Relaxed crystal structures

Mo3GaSi5 (C2), relaxed in r2SCAN:
{"group": "C2", "cell": {"a": 4.658, "b": 8.053, "c": 6.525, "beta": 89.5}, "sites": [["Mo", "2a", 0, 0, 0], ["Ga", "2a", 0, 0.3349, 0], ["Si", "2a", 0, 0.665, 0], ["Mo", "4c", 0.2534, 0.2482, 0.3399], ["Si", "4c", 0.2432, 0.5801, 0.3302], ["Si", "4c", 0.2555, 0.9198, 0.3346]]}

W2MoGaSi5 (C2), relaxed in r2SCAN:
{"group": "C2", "cell": {"a": 4.655, "b": 8.054, "c": 6.535, "beta": 89.46}, "sites": [["Mo", "2a", 0, 0, 0], ["Ga", "2a", 0, 0.3353, 0], ["Si", "2a", 0, 0.6642, 0], ["W", "4c", 0.2536, 0.248, 0.3402], ["Si", "4c", 0.2437, 0.5794, 0.3297], ["Si", "4c", 0.2561, 0.9199, 0.334]]}

WMo2GaSi5 (C2), relaxed in r2SCAN:
{"group": "C2", "cell": {"a": 4.663, "b": 8.055, "c": 6.524, "beta": 89.51}, "sites": [["W", "2a", 0, 0, 0], ["Ga", "2a", 0, 0.3348, 0], ["Si", "2a", 0, 0.6653, 0], ["Mo", "4c", 0.2533, 0.2482, 0.3396], ["Si", "4c", 0.242, 0.5802, 0.3307], ["Si", "4c", 0.2564, 0.9197, 0.3348]]}

WMo2GaSi5 (P1), relaxed in r2SCAN:
{"group": "P1", "cell": {"a": 4.652, "b": 4.649, "c": 6.531, "alpha": 89.76, "beta": 89.72, "gamma": 119.92}, "sites": [["Mo", "1a", 0, 0, 0], ["Ga", "1a", 0.6643, 0.3345, -0.001], ["Si", "1a", 0.336, 0.6654, -0.0003], ["W", "1a", 0.0055, 0.5016, 0.3398], ["Si", "1a", 0.664, 0.824, 0.3299], ["Si", "1a", 0.3364, 0.1751, 0.3342], ["Mo", "1a", 0.4984, 0.9947, 0.6595], ["Si", "1a", 0.1778, 0.3367, 0.6701], ["Si", "1a", 0.8237, 0.6646, 0.6657]]}

Mo3GaSi5 (Fmm2), relaxed in r2SCAN:
{"group": "Fmm2", "cell": {"a": 4.535, "b": 13.614, "c": 7.961}, "sites": [["Mo", "4a", 0, 0, 0], ["Ga", "4a", 0, 0, 0.3297], ["Si", "4a", 0, 0, 0.6607], ["Mo", "8c", 0, 0.3304, 0.0028], ["Si", "8c", 0, 0.3356, 0.3355], ["Si", "8c", 0, 0.3324, 0.6658]]}

Mo3GaSi5 (P3221), relaxed in r2SCAN:
{"group": "P3_221", "cell": {"a": 8.057, "c": 6.529}, "sites": [["Ga", "3a", 0.5025, 0, "2/3"], ["Mo", "3a", 0.1622, 0, "2/3"], ["Si", "3a", 0.83, 0, "2/3"], ["Mo", "6c", 0.5, 0.6641, 0.6599], ["Si", "6c", 0.8368, 0.6656, 0.6673], ["Si", "6c", 0.1642, 0.67, 0.664]]}

Mo3GaSi5 (Fdd2), relaxed in r2SCAN:
{"group": "Fdd2", "cell": {"a": 4.633, "b": 25.843, "c": 8.22}, "sites": [["Mo", "8a", 0, 0, 0], ["Si", "8a", 0, 0, 0.3375], ["Ga", "8a", 0, 0, 0.6636], ["Mo", "16b", -0.0071, 0.3352, 0.0045], ["Si", "16b", 0.0015, 0.3338, 0.3431], ["Si", "16b", -0.0029, 0.3325, 0.662]]}

Mo3GaSi5 (P2), relaxed in r2SCAN:
{"group": "P2", "cell": {"a": 4.648, "b": 6.528, "c": 8.068, "beta": 90.09}, "sites": [["Mo", "1a", 0, 0, 0], ["Mo", "1d", 0.5, 0.0144, 0.5], ["Mo", "2e", 0.2493, 0.3268, 0.7534], ["Mo", "2e", 0.249, 0.6664, 0.2403], ["Ga", "2e", 0.2505, 0.6688, 0.582], ["Si", "2e", 0.0042, 0.9997, 0.339], ["Si", "2e", 0.2405, 0.3375, 0.4169], ["Si", "2e", 0.2552, 0.6645, 0.9174], ["Si", "2e", 0.2566, 0.331, 0.0808], ["Si", "2e", 0.4991, 0.9984, 0.8372]]}
